Relaxed structures from a DFT study of the reaction Si-O + H2O → Si-OH + H-O of one molecule with one Si-O bond in porous organosilicate glass (SiCOH) with two methyl groups to three Si (modelled as Si27C18O45H54)

They can include metastable forms, forms that only their symmetry keeps from distorting, and reference structures, such as a clean host or a free molecule. Many lattices were held, and may come from another functional. Learned potentials proposed many of the starting structures, and made any amorphous part.

A cell of the film with the gas or its products, at a minimum along the reaction's path (18 C, 56 H, 46 O and 27 Si atoms), relaxed in r2SCAN+rVV10:
147
Lattice="13.1147 -0.3886 -0.0922 -0.3884 13.3201 0.3641 -0.1153 0.3827 12.5071" pbc="T T T"
O 9.892 -0.231 -0.048
C 11.555 3.289 0.021
O 3.122 1.048 0.168
C 10.468 10.382 0.305
H 11.388 9.79 0.357
Si 10.841 12.182 0.417
Si 8.406 -0.153 0.611
O 0.872 5.047 0.673
Si 2.044 11.067 0.681
H 11.473 2.917 1.048
Si 2.307 5.652 1.135
H 9.817 10.071 1.129
O 8.176 1.345 1.202
O 1.701 9.621 1.287
Si 3.127 0.384 1.633
H 3.505 3.591 1.7
H 6.679 3.964 1.76
H 8.404 4.367 1.84
O 11.624 12.518 1.808
O 1.986 7.051 1.877
O 2.46 12.107 1.853
C 3.2 4.491 2.245
O 7.975 12.094 2.205
O 4.574 0.617 2.292
H 4.526 8.734 2.28
C 7.587 3.861 2.364
Si 2.103 8.55 2.444
H 6.809 9.296 2.481
O 2.006 1.094 2.555
Si 7.989 2.088 2.634
H 4.101 4.951 2.664
H 2.553 4.173 3.07
C 3.796 8.883 3.082
O 12.689 10.544 3.172
H 7.422 4.375 3.316
Si 11.878 11.945 3.294
C 7.25 9.644 3.418
H 3.902 9.912 3.442
Si 5.592 0.285 3.503
O 6.792 1.356 3.469
O 9.353 1.908 3.497
H 8.282 9.277 3.462
Si 7.264 11.478 3.532
O 0.972 8.697 3.605
O 5.756 12.095 3.655
H 4.056 8.205 3.901
Si 1.241 1.091 3.977
H 11.318 6.279 4.004
O 10.496 11.665 4.071
H 6.694 9.194 4.245
O 0.683 2.565 4.341
Si 0.263 9.944 4.344
O -0.397 13.395 4.263
H 9.895 6.998 4.786
O 4.858 0.415 4.927
O 8.055 11.954 4.874
Si 9.928 1.859 5.019
O 11.31 2.706 5.023
H 2.775 6.143 4.981
C 10.85 6.494 4.97
O 1.381 10.8 5.147
O 2.239 0.635 5.155
O 12.262 8.964 5.256
O 10.288 0.317 5.414
Si 9.6 12.093 5.367
Si 12.861 2.719 5.483
H 10.649 5.535 5.457
O 0.13 4.661 5.822
Si 3.602 0.24 5.935
H 3.085 4.715 5.97
C 2.725 5.75 6.002
Si 11.952 7.545 5.996
H 7.765 2.028 6.149
H 8.552 3.615 6.061
C 8.726 2.547 6.23
H 2.483 8.411 6.28
O 0.275 7.216 6.387
Si 0.99 5.773 6.619
H 3.409 6.325 6.632
H 3.99 9.279 6.614
H 9.732 9.978 6.615
Si 2.047 10.774 6.631
O 3.102 12 6.744
H 12.968 0.654 6.837
C 9.951 11.029 6.82
C 2.939 9.183 6.904
C 0.009 2.113 7.108
H 11.011 11.086 7.092
H 3.836 2.346 7.196
H 9.097 2.412 7.252
C 3.85 1.277 7.43
O 11.244 7.906 7.414
H 1.025 2.239 7.496
O 0.815 11 7.679
H 9.355 11.347 7.683
H 12.428 2.044 7.801
H 4.815 1.049 7.893
H 2.888 8.84 7.942
H 10.756 0.158 8.095
H 3.065 1.078 8.168
O 0.96 5.449 8.217
O 10.264 0.48 8.863
H 4.766 10.23 8.881
H 4.69 7.282 9.027
Si 11.56 7.968 9.007
Si 0.499 10.779 9.246
O 12.52 9.233 9.344
O 12.333 6.604 9.425
H 4.411 5.605 9.516
H 4.64 11.861 9.547
H 10.831 0.294 9.627
H 2.58 3.549 9.595
Si 0.552 6.1 9.643
H 9.447 9.018 9.649
H 9.334 7.251 9.717
C 4.704 10.802 9.812
C 4.573 6.62 9.892
C 9.982 8.106 9.933
O -0.099 12.155 9.867
O 1.874 10.395 9.991
H 3.99 2.57 10.057
O 1.762 7.043 10.163
C 3.142 3.143 10.443
H 5.517 6.629 10.447
H 5.634 10.648 10.366
O 0.26 4.882 10.65
O 1.373 0.915 10.655
Si 3.261 10.292 10.826
H 7.08 0.548 11.016
H 3.538 3.979 11.028
Si 3.179 7.191 10.951
H 10.16 8.136 11.012
O 3.402 8.756 11.338
Si 0.022 12.964 11.262
Si 2.078 2.109 11.52
O 11.66 13.041 11.657
H 6.79 12.158 11.813
H 10.983 2.929 11.867
H 9.846 10.532 11.87
O 3.146 11.28 12.124
Si 0.08 4.343 12.179
C 6.63 13.163 12.215
O 0.917 2.951 12.269
O 3.117 6.323 12.324
O 0.615 12 12.42
H 10.861 4.599 12.453
H 5.618 13.206 12.631

A cell of the film with the gas or its products, at a minimum along the reaction's path (18 C, 56 H, 46 O and 27 Si atoms), relaxed in r2SCAN+rVV10:
147
Lattice="13.1147 -0.3886 -0.0922 -0.3884 13.3201 0.3641 -0.1153 0.3827 12.5071" pbc="T T T"
O 3.461 1.192 0.098
H 8.067 2.971 0.365
O 1.036 5.033 0.468
Si 1.944 11.247 0.461
H 11.699 2.727 0.599
Si 10.321 10.996 0.616
C 5.977 11.669 0.623
H 6.382 2.498 0.659
O 8.776 11.493 0.692
H 9.827 8.61 0.784
Si 2.376 5.821 0.941
O 1.517 9.813 1.041
C 7.307 2.834 1.141
H 11.52 8.934 1.219
C 10.493 9.299 1.314
H 5.093 11.787 1.253
Si 3.268 0.457 1.524
O 11.211 12.101 1.47
H 7.116 3.807 1.604
O 1.878 7.234 1.551
Si 7.513 11.929 1.587
O 8.086 0.159 1.685
H 3.707 3.91 1.665
O 2.383 12.248 1.659
H 4.38 9.017 2.041
C 3.311 4.807 2.155
Si 1.943 8.718 2.171
O 4.684 0.402 2.286
O 2.197 1.303 2.389
Si 7.857 1.6 2.387
H 10.216 9.279 2.374
H 4.156 5.353 2.587
C 3.626 9.079 2.835
O 7.464 10.992 2.929
O 12.933 0.071 3.033
H 2.656 4.472 2.966
Si 11.714 12.059 3.008
O 9.23 2.087 3.104
O 12.674 10.769 3.149
O 0.795 8.811 3.324
H 3.675 10.083 3.272
Si 1.144 1.241 3.615
O 6.721 1.42 3.564
H 3.898 8.359 3.614
Si 5.482 0.391 3.7
H 11.17 6.389 4.022
O 10.442 11.933 3.995
O 0.727 2.735 4.075
Si 0.221 10.049 4.197
O 11.318 3.015 4.417
O 5.626 12.216 4.383
Si 6.976 11.293 4.45
Si 9.914 2.205 4.577
H 2.788 6.427 4.706
O 1.845 0.501 4.875
O 4.487 0.877 4.87
H 9.817 7.162 4.872
H 5.842 9.146 4.867
C 10.773 6.645 5.009
O 1.467 10.74 4.96
O 10.281 0.726 5.146
Si 12.796 2.956 5.092
O 12.213 9.102 5.121
O 8.127 12.129 5.234
H 7.557 9.092 5.3
C 6.655 9.712 5.329
H 8.541 4.077 5.378
Si 9.718 12.439 5.368
O 0.136 4.869 5.499
H 3.086 4.906 5.545
H 10.585 5.708 5.541
C 8.794 3.079 5.749
C 2.744 5.937 5.684
Si 3.208 0.418 5.769
H 7.861 2.52 5.874
Si 11.957 7.71 5.925
O 0.307 7.393 6.194
H 2.72 8.516 6.197
Si 1.02 5.938 6.334
H 3.445 6.437 6.357
H 6.41 9.893 6.38
H 12.762 0.905 6.499
H 4.157 9.498 6.511
Si 2.096 10.833 6.452
O 3.005 12.177 6.555
C 12.801 1.985 6.663
H 9.261 3.192 6.733
C 3.114 9.34 6.796
H 10.291 10.528 6.802
C 10.447 11.611 6.836
H 11.53 11.774 6.876
H 2.995 2.54 6.986
C 3.159 1.491 7.254
H 11.934 2.255 7.277
H 0.58 2.6 7.345
O 11.362 8.085 7.389
O 0.819 10.969 7.458
H 4.121 1.43 7.773
H 3.073 9.037 7.845
H 10.014 11.996 7.765
O 1.028 5.555 7.921
H 2.381 1.186 7.958
H 4.935 10.373 8.831
H 5.098 7.495 9.033
Si 11.727 8.112 8.977
Si 0.59 10.917 9.053
O 12.637 6.802 9.303
O 12.569 9.458 9.319
Si 0.804 6.217 9.383
H 4.659 12.026 9.386
H 3.096 3.727 9.526
H 4.923 5.82 9.57
O 0.164 12.401 9.558
O 1.984 10.5 9.74
C 4.787 10.991 9.721
O 2.115 7.07 9.804
H 9.583 7.215 9.768
H 9.612 8.995 9.813
C 4.946 6.859 9.912
H 4.497 2.757 10.027
C 10.201 8.09 9.99
H 5.697 10.94 10.325
O 1.941 0.98 10.429
C 3.618 3.299 10.388
O 0.558 4.988 10.395
O 12.401 0.351 10.634
H 5.814 6.984 10.567
Si 3.311 10.439 10.666
Si 3.393 7.333 10.78
Si 0.312 13.26 10.913
H 3.962 4.121 11.026
H 10.461 8.073 11.052
O 3.463 8.907 11.187
H 10.875 12.198 11.153
H 12.307 0.871 11.443
Si 2.51 2.204 11.353
H 11.265 2.968 11.359
O 10.638 11.348 11.561
Si 0.349 4.366 11.883
O 3.069 11.422 11.943
O 1.213 2.983 11.952
C 11.699 3.606 12.136
O 3.211 6.472 12.145
H 11.112 4.53 12.168
O 0.577 12.286 12.181
H 5.763 12.738 12.284
H 5.85 11.029 12.74

A cell of the film after the reaction (18 C, 56 H, 46 O and 27 Si atoms), relaxed in r2SCAN+rVV10:
147
Lattice="13.1147 -0.3886 -0.0922 -0.3884 13.3201 0.3641 -0.1153 0.3827 12.5071" pbc="T T T"
H 6.012 0.108 0.038
Si 1.79 11.228 0.376
O 8.949 11.79 0.449
H 11.6 2.342 0.527
H 7.961 3.361 0.49
O 0.672 4.908 0.508
H 6.372 2.578 0.592
Si 10.383 11.052 0.593
H 9.545 8.756 0.877
Si 1.964 5.763 0.981
O 1.154 9.868 0.956
C 7.187 3.013 1.182
O 1.403 7.254 1.284
Si 7.683 12.387 1.264
Si 3.17 0.421 1.434
H 11.238 8.888 1.398
C 10.266 9.395 1.395
O 11.391 12.024 1.438
O 8.487 0.493 1.573
O 2.129 12.272 1.566
H 6.79 3.881 1.717
H 4.057 8.787 1.686
Si 1.616 8.686 1.985
O 4.596 0.249 2.161
H 3.124 3.978 2.164
O 2.192 1.342 2.339
Si 7.869 1.777 2.361
C 2.786 4.987 2.426
H 9.94 9.495 2.437
C 3.367 8.93 2.525
O 7.338 11.341 2.469
H 3.656 5.562 2.758
H 3.524 9.934 2.934
O 12.908 0.144 2.995
Si 11.783 12.075 3.004
O 9.053 2.441 3.243
O 0.574 8.763 3.234
H 2.087 4.884 3.261
H 3.628 8.21 3.308
O 6.69 1.265 3.38
O -0.333 11.241 3.4
Si 5.426 0.274 3.553
Si 1.14 1.277 3.569
O 10.442 11.928 3.886
H 5.932 9.04 3.995
Si 6.942 11.276 4.047
O 0.736 2.761 4.066
Si 0.225 9.989 4.231
H 10.996 6.372 4.334
O 5.543 12.094 4.258
H 7.663 8.966 4.362
O 11.312 3.012 4.451
Si 9.87 2.281 4.64
C 6.739 9.522 4.554
O 4.469 0.802 4.735
O 1.826 0.477 4.801
O 1.612 10.432 4.932
O 10.123 0.711 4.969
O 8.069 12.006 4.959
Si 12.81 2.988 5.083
H 2.931 6.596 5.055
O 12.204 9.121 5.179
Si 9.62 12.421 5.205
C 10.697 6.699 5.335
H 9.738 7.222 5.261
O 0.158 4.914 5.436
H 6.514 9.447 5.622
Si 3.205 0.366 5.67
H 3.113 4.963 5.702
H 8.701 4.104 5.802
H 10.547 5.8 5.943
C 2.759 5.972 5.937
H 4.034 9.033 5.892
C 8.907 3.049 6.01
H 7.946 2.536 6.123
Si 11.979 7.785 6.08
O 0.314 7.422 6.262
Si 0.974 5.941 6.391
Si 2.271 10.669 6.392
H 12.674 0.958 6.493
O 2.981 12.128 6.456
C 12.837 2.028 6.659
H 10.158 10.552 6.708
C 10.28 11.639 6.732
H 3.37 6.362 6.756
C 3.527 9.387 6.794
H 11.352 11.839 6.846
H 3.1 2.504 6.863
H 9.439 2.986 6.965
C 3.225 1.453 7.145
H 12.053 2.383 7.338
H 0.673 2.537 7.278
H 3.058 8.531 7.286
O 1.005 10.627 7.424
H 4.281 9.802 7.467
H 4.195 1.358 7.645
O 11.509 8.264 7.56
H 9.772 12.025 7.622
H 2.452 1.189 7.868
O 0.802 5.469 7.943
Si 0.862 10.856 9.01
Si 11.884 8.22 9.14
O 0.492 12.409 9.28
Si 0.723 6.1 9.43
O 12.709 6.856 9.431
H 5.123 7.371 9.382
H 5.32 9.824 9.421
H 3.162 3.859 9.578
O -0.305 9.907 9.611
O 2.293 10.505 9.668
O 2.158 6.77 9.787
H 9.713 7.414 9.916
H 5.206 11.527 9.888
H 4.488 2.744 9.963
H 5.078 5.724 10.012
H 9.814 9.184 10.045
C 10.37 8.251 10.174
C 5.079 10.501 10.246
O 12.44 0.314 10.279
O 1.935 1.079 10.279
C 4.945 6.774 10.283
C 3.662 3.321 10.391
O 0.345 4.893 10.415
Si 0.371 13.293 10.639
Si 3.366 10.222 10.849
Si 3.258 7.12 10.937
H 11.334 13.019 10.887
H 5.715 7.038 11.016
H 5.814 10.328 11.038
H 4.078 4.053 11.088
H 10.632 8.157 11.233
Si 2.503 2.226 11.292
H 11.31 2.461 11.291
O 3.161 8.692 11.358
H 11.581 10.797 11.381
O 10.784 11.325 11.542
H 6.529 13.193 11.6
Si 0.164 4.198 11.879
O 0.584 12.247 11.874
O 1.248 2.99 11.961
H 10.858 4.029 12.011
C 11.573 3.202 12.052
O 3.044 11.24 12.085
O 2.931 6.236 12.259
O 3.314 1.506 12.513
H 5.527 12.093 12.563
C 6.157 12.985 12.608

A cell of the film after the gas was taken out (18 C, 54 H, 45 O and 27 Si atoms), relaxed in r2SCAN+rVV10:
144
Lattice="13.1147 -0.3886 -0.0922 -0.3884 13.3201 0.3641 -0.1153 0.3827 12.5071" pbc="T T T"
C 11.573 3.24 0.016
O 3.157 1.027 0.183
O 9.49 13.017 0.332
H 11.49 9.791 0.434
C 10.554 10.354 0.357
Si 10.868 12.168 0.453
O 0.855 5.055 0.675
Si 2.08 11.053 0.698
Si 8.012 13.048 1.006
O 8.069 1.249 1.112
H 11.488 2.899 1.053
Si 2.289 5.648 1.155
H 9.897 10.031 1.173
O 1.716 9.613 1.305
H 8.032 4.316 1.47
Si 3.169 0.361 1.647
H 6.355 3.748 1.559
H 3.459 3.574 1.723
O 1.97 7.045 1.902
O 2.518 12.082 1.872
O 11.608 12.542 1.86
C 7.307 3.788 2.097
O 4.616 0.598 2.31
C 3.167 4.478 2.268
H 4.518 8.715 2.325
O 8.048 12.077 2.317
Si 7.9 2.094 2.489
Si 2.093 8.543 2.47
H 6.797 9.303 2.471
O 2.044 1.064 2.566
H 4.075 4.929 2.684
H 7.157 4.373 3.01
H 2.518 4.169 3.094
C 3.783 8.859 3.124
O 12.686 10.565 3.213
O 9.321 2.125 3.276
Si 11.882 11.97 3.34
C 7.239 9.603 3.424
Si 5.628 0.265 3.525
O 6.843 1.323 3.473
H 8.264 9.215 3.457
H 3.894 9.884 3.497
O 0.955 8.707 3.622
Si 7.288 11.43 3.603
O 5.786 12.069 3.697
H 4.034 8.169 3.937
Si 1.281 1.094 3.988
H 11.306 6.326 4.01
O 10.513 11.699 4.141
H 6.67 9.13 4.229
O 0.752 2.585 4.327
O -0.376 13.421 4.296
Si 0.264 9.958 4.375
Si 9.9 2.031 4.794
O 11.341 2.774 4.788
H 9.884 7.029 4.809
O 4.896 0.419 4.949
H 2.756 6.162 4.981
C 10.841 6.525 4.981
O 8.064 11.845 4.971
O 10.133 0.482 5.221
O 2.273 0.638 5.171
O 1.394 10.803 5.171
O 12.27 8.981 5.298
Si 12.841 2.738 5.397
Si 9.598 12.2 5.394
H 10.646 5.558 5.453
H 8.584 3.89 5.722
O 0.121 4.662 5.817
H 3.074 4.722 5.949
Si 3.634 0.236 5.951
H 7.782 2.333 5.991
C 8.752 2.841 5.987
C 2.713 5.756 5.997
Si 11.945 7.559 6.022
H 2.45 8.406 6.33
O 0.259 7.211 6.411
Si 0.981 5.768 6.622
H 3.399 6.325 6.63
H 3.979 9.246 6.629
H 12.729 0.644 6.71
Si 2.062 10.778 6.655
O 3.133 11.994 6.75
C 12.951 1.696 6.917
C 2.931 9.176 6.936
H 9.991 10.268 6.858
C 10.083 11.354 6.95
H 9.155 2.812 7.005
H 3.872 2.34 7.209
H 11.129 11.574 7.191
C 3.864 1.272 7.449
H 0.838 2.136 7.448
O 11.232 7.912 7.441
H 12.244 2.046 7.677
O 0.841 11.026 7.709
H 9.465 11.689 7.789
H 4.812 1.034 7.941
H 2.89 8.849 7.979
H 3.056 1.09 8.167
O 0.96 5.426 8.216
H 4.78 10.182 8.894
Si 11.579 7.963 9.029
H 4.734 7.262 9.076
Si 0.516 10.783 9.272
O 12.352 6.593 9.427
O 12.545 9.225 9.351
H 4.421 5.581 9.527
H 4.637 11.824 9.526
H 2.619 3.551 9.625
Si 0.564 6.079 9.646
H 9.485 9.015 9.736
H 9.36 7.248 9.759
C 4.715 10.771 9.813
C 4.593 6.585 9.926
O -0.084 12.146 9.909
C 10.018 8.092 9.986
O 1.888 10.384 10.015
H 4.022 2.555 10.069
O 1.782 7.012 10.165
H 5.649 10.64 10.366
C 3.182 3.132 10.465
H 5.526 6.57 10.497
O 1.394 0.92 10.672
O 0.267 4.86 10.652
Si 3.279 10.268 10.84
Si 3.189 7.164 10.97
H 6.996 0.176 11.059
H 3.589 3.959 11.057
H 10.215 8.09 11.062
O 3.416 8.73 11.347
Si 0.04 12.97 11.295
Si 2.113 2.1 11.541
O 11.699 13.047 11.723
H 11.03 2.846 11.881
H 9.957 10.475 11.917
H 6.861 11.837 11.983
O 3.182 11.25 12.143
Si 0.095 4.327 12.186
O 0.968 2.959 12.296
C 6.631 12.856 12.31
H 10.855 4.531 12.414
O 3.111 6.312 12.351
O 0.662 12.01 12.445
H 5.628 12.849 12.749

A cell of the film with the gas or its products, at a minimum along the reaction's path (18 C, 56 H, 46 O and 27 Si atoms), relaxed in r2SCAN+rVV10:
147
Lattice="13.1147 -0.3886 -0.0922 -0.3884 13.3201 0.3641 -0.1153 0.3827 12.5071" pbc="T T T"
O 9.895 -0.263 0.009
H 11.205 3.371 0.175
O 3.077 1.065 0.279
O 0.822 5.229 0.364
C 10.606 10.399 0.432
H 11.55 9.855 0.538
Si 10.887 12.218 0.502
Si 8.414 -0.211 0.678
Si 2.085 11.109 0.755
Si 2.22 5.723 1.032
O 8.134 1.295 1.225
H 9.935 10.078 1.236
O 1.739 9.639 1.301
H 3.348 3.6 1.44
Si 3.126 0.4 1.739
H 12.247 1.387 1.702
H 8.147 4.341 1.745
H 6.455 3.814 1.781
O 1.868 7.051 1.891
O 11.609 12.628 1.922
O 12.371 2.304 1.993
O 2.473 12.119 1.965
C 2.971 4.41 2.074
C 7.401 3.798 2.332
O 8.026 12.072 2.301
O 4.592 0.631 2.369
H 4.469 8.617 2.377
H 6.74 9.308 2.377
Si 2.039 8.544 2.466
Si 7.938 2.07 2.639
O 2.027 1.105 2.688
H 3.81 4.792 2.666
H 11.793 2.406 2.763
H 2.228 3.977 2.751
C 3.723 8.805 3.157
H 7.252 4.335 3.275
H 8.214 9.181 3.347
C 7.193 9.577 3.335
O 12.728 10.669 3.277
Si 11.872 12.037 3.409
O 9.341 2.016 3.461
H 3.861 9.833 3.51
Si 5.609 0.235 3.562
O 6.838 1.279 3.552
O 0.872 8.737 3.583
Si 7.251 11.399 3.564
O 5.754 12.045 3.666
O 13.055 -0.186 3.922
H 10.995 6.431 4.046
H 3.928 8.122 3.987
Si 1.285 1.093 4.12
H 6.627 9.085 4.131
O 10.491 11.723 4.169
H 2.265 6.026 4.336
Si 0.237 9.973 4.399
O 0.888 2.568 4.653
O 11.405 2.559 4.897
O 8.022 11.773 4.947
O 4.89 0.338 4.997
Si 9.918 1.908 4.979
H 9.674 7.099 5.025
C 10.647 6.601 5.07
O 2.257 0.44 5.224
O 12.176 9.016 5.258
O 1.401 10.699 5.255
O 10.056 0.356 5.426
H 2.915 4.742 5.359
C 2.503 5.757 5.369
Si 9.539 12.095 5.441
H 10.516 5.622 5.541
Si 12.857 2.658 5.628
H 3.277 6.435 5.739
H 8.74 3.859 5.903
Si 3.638 0.125 6.005
O -0.019 4.613 6.039
Si 11.873 7.599 6.005
H 7.843 2.358 6.193
C 8.843 2.804 6.175
O 0.183 7.212 6.231
Si 0.995 5.818 6.416
H 3.86 9.049 6.55
H 2.274 8.278 6.742
Si 2.069 10.701 6.737
H 9.839 10.054 6.782
O 3.183 11.882 6.813
C 9.977 11.128 6.937
H 12.809 0.579 6.962
C 2.905 9.099 7.085
C 12.914 1.65 7.171
H 3.765 2.262 7.206
H 9.251 2.756 7.19
H 11.029 11.286 7.203
C 3.835 1.203 7.478
O 11.312 7.955 7.489
H 0.747 2.185 7.794
O 0.851 11.015 7.78
H 9.362 11.439 7.787
H 12.11 1.937 7.857
H 4.808 1.046 7.953
O 1.425 5.704 7.981
H 3.056 0.992 8.219
H 3.092 8.946 8.151
H 4.726 10.584 8.852
Si 11.737 7.908 9.058
H 5.077 7.298 9.205
O 12.658 6.591 9.284
Si 0.952 6.197 9.447
Si 0.539 10.806 9.352
O 12.592 9.228 9.455
H 2.895 3.432 9.605
H 4.599 12.144 9.666
H 4.746 5.657 9.773
C 4.709 11.068 9.832
H 9.644 6.925 9.871
H 9.593 8.693 9.928
O -0.099 12.166 9.962
C 4.883 6.693 10.098
O 2.074 7.193 10.052
C 10.23 7.82 10.102
O 1.919 10.466 10.107
H 4.195 2.397 10.244
H 5.676 10.898 10.313
O 0.77 4.881 10.352
C 3.353 3.04 10.517
O 1.428 0.933 10.688
H 5.773 6.736 10.733
Si 3.344 10.433 10.884
Si 3.4 7.326 10.987
H 7.04 0.383 11.088
H 11.215 3.071 11.053
H 3.746 3.886 11.091
H 10.491 7.794 11.164
H 11.067 4.828 11.252
O 3.617 8.899 11.341
Si 0.053 13.006 11.337
Si 2.143 2.125 11.551
C 11.5 3.919 11.684
Si 0.209 4.458 11.837
O 11.723 13.107 11.781
H 6.824 12.013 11.943
H 10.037 10.495 11.984
O 0.976 3.06 12.172
O 3.209 11.372 12.217
C 6.636 13.026 12.311
O 3.174 6.502 12.365
O 0.663 12.053 12.498
H 5.628 13.043 12.74

A cell of the film with the gas or its products, at a minimum along the reaction's path (18 C, 56 H, 46 O and 27 Si atoms), relaxed in r2SCAN+rVV10:
147
Lattice="13.1147 -0.3886 -0.0922 -0.3884 13.3201 0.3641 -0.1153 0.3827 12.5071" pbc="T T T"
C 10.567 10.47 0.3
Si 10.918 12.275 0.427
O 1.121 5.093 0.547
H 11.484 9.889 0.451
Si 2.31 11.007 0.522
Si 8.53 0.061 0.588
H 11.816 2.8 0.834
Si 2.554 5.724 0.995
O 1.974 9.542 1.095
H 9.839 10.161 1.057
H 3.908 3.703 1.293
Si 3.206 0.286 1.404
O 8.531 1.479 1.389
H 6.854 4.045 1.713
O 2.845 11.985 1.694
O 1.739 0.675 1.943
O 2.202 7.025 1.888
O 11.535 12.647 1.888
H 1.454 1.597 2.035
C 3.539 4.497 1.952
O 7.959 12.175 2.035
H 8.535 4.479 2.07
H 6.752 9.405 2.165
O 4.414 0.796 2.337
H 4.407 4.963 2.429
Si 2.182 8.562 2.378
C 7.657 3.951 2.452
H 4.593 8.751 2.589
H 2.938 4.018 2.732
Si 8.049 2.184 2.771
C 7.171 9.715 3.126
O 12.634 10.617 3.136
H 8.209 9.363 3.167
O 0.881 8.736 3.339
C 3.748 8.952 3.254
Si 7.179 11.543 3.314
Si 11.812 12.002 3.337
Si 5.529 0.355 3.417
O 6.741 1.416 3.37
H 7.333 4.453 3.37
O 5.683 12.19 3.408
O 0.847 2.538 3.622
H 3.804 10.003 3.558
O 9.242 2.056 3.865
H 6.612 9.222 3.926
H 0.506 3.376 3.96
H 10.839 6.253 4.047
H 3.864 8.321 4.141
O 10.417 11.621 4.063
Si 0.186 9.907 4.206
O 12.586 13.023 4.304
H 2.262 5.789 4.449
Si 0.772 1.254 4.652
O 7.921 11.957 4.704
O 4.881 0.374 4.893
O 2.256 0.704 4.937
H 9.602 7.064 5.022
C 10.541 6.503 5.071
O 12.18 8.839 5.059
O 1.304 10.673 5.086
Si 9.435 11.975 5.309
Si 9.603 1.684 5.405
O 10.126 0.149 5.502
H 2.86 4.514 5.525
C 2.442 5.527 5.497
H 10.355 5.563 5.601
Si 3.543 0.238 5.806
O 10.847 2.629 5.852
H 3.199 6.213 5.888
Si 11.852 7.488 5.902
O 0.107 1.764 6.04
O -0.086 4.379 6.077
O 0.12 7.022 6.137
H 7.332 1.274 6.229
H 9.437 9.746 6.348
H 3.844 9.177 6.449
C 8.154 1.94 6.514
Si 12.326 2.61 6.52
H 7.783 2.969 6.466
Si 0.882 5.627 6.467
H 2.283 8.34 6.476
Si 1.962 10.747 6.564
O 2.995 11.996 6.592
C 9.624 10.771 6.681
C 2.852 9.167 6.913
H 3.792 2.333 7.064
H 10.643 10.804 7.081
C 3.725 1.268 7.313
O 11.368 7.947 7.382
H 8.927 11.002 7.494
H 8.424 1.726 7.553
O 0.744 11.023 7.62
H 4.634 1 7.861
H 2.869 1.128 7.982
H 2.967 8.96 7.979
O 1.199 5.557 8.063
C 12.235 2.476 8.347
H 4.835 10.565 8.516
H 11.727 1.544 8.622
H 11.684 3.309 8.794
H 4.856 7.137 8.8
H 0.117 2.843 8.889
Si 11.691 7.936 8.973
Si 0.541 10.8 9.21
O 12.491 6.56 9.317
H 4.618 12.128 9.309
H 2.861 3.48 9.399
H 4.439 5.511 9.354
O 12.627 9.201 9.367
Si 0.778 6.159 9.507
C 4.777 11.061 9.488
H 9.546 8.89 9.643
C 4.699 6.517 9.69
H 9.505 7.122 9.721
H 4.241 2.431 9.791
O 1.98 10.454 9.846
C 10.123 8.002 9.922
O -0.063 12.139 9.895
O 1.93 7.172 10.008
H 5.744 10.944 9.989
C 3.433 3.031 10.217
H 5.649 6.462 10.23
O 0.615 4.913 10.511
O 1.498 0.921 10.557
Si 3.44 10.384 10.55
Si 3.384 7.271 10.738
H 3.886 3.839 10.802
O 3.734 8.839 10.946
H 10.316 8.047 10.998
H 7.208 1.21 11.102
Si 2.373 2.051 11.346
Si 0.156 12.977 11.266
H 11.428 2.776 11.646
H 6.628 12.784 11.694
H 10.046 10.603 11.821
O 11.858 13.1 11.764
C 7.059 0.426 11.851
O 3.365 11.268 11.915
Si 0.428 4.353 12.031
O 1.357 3.024 12.163
H 11.149 4.436 12.213
O 3.298 6.538 12.184
H 6.083 0.592 12.321
C 11.796 3.559 12.317
O 9.849 0.234 12.354
O 3.33 1.305 12.434
O 0.854 12.012 12.368
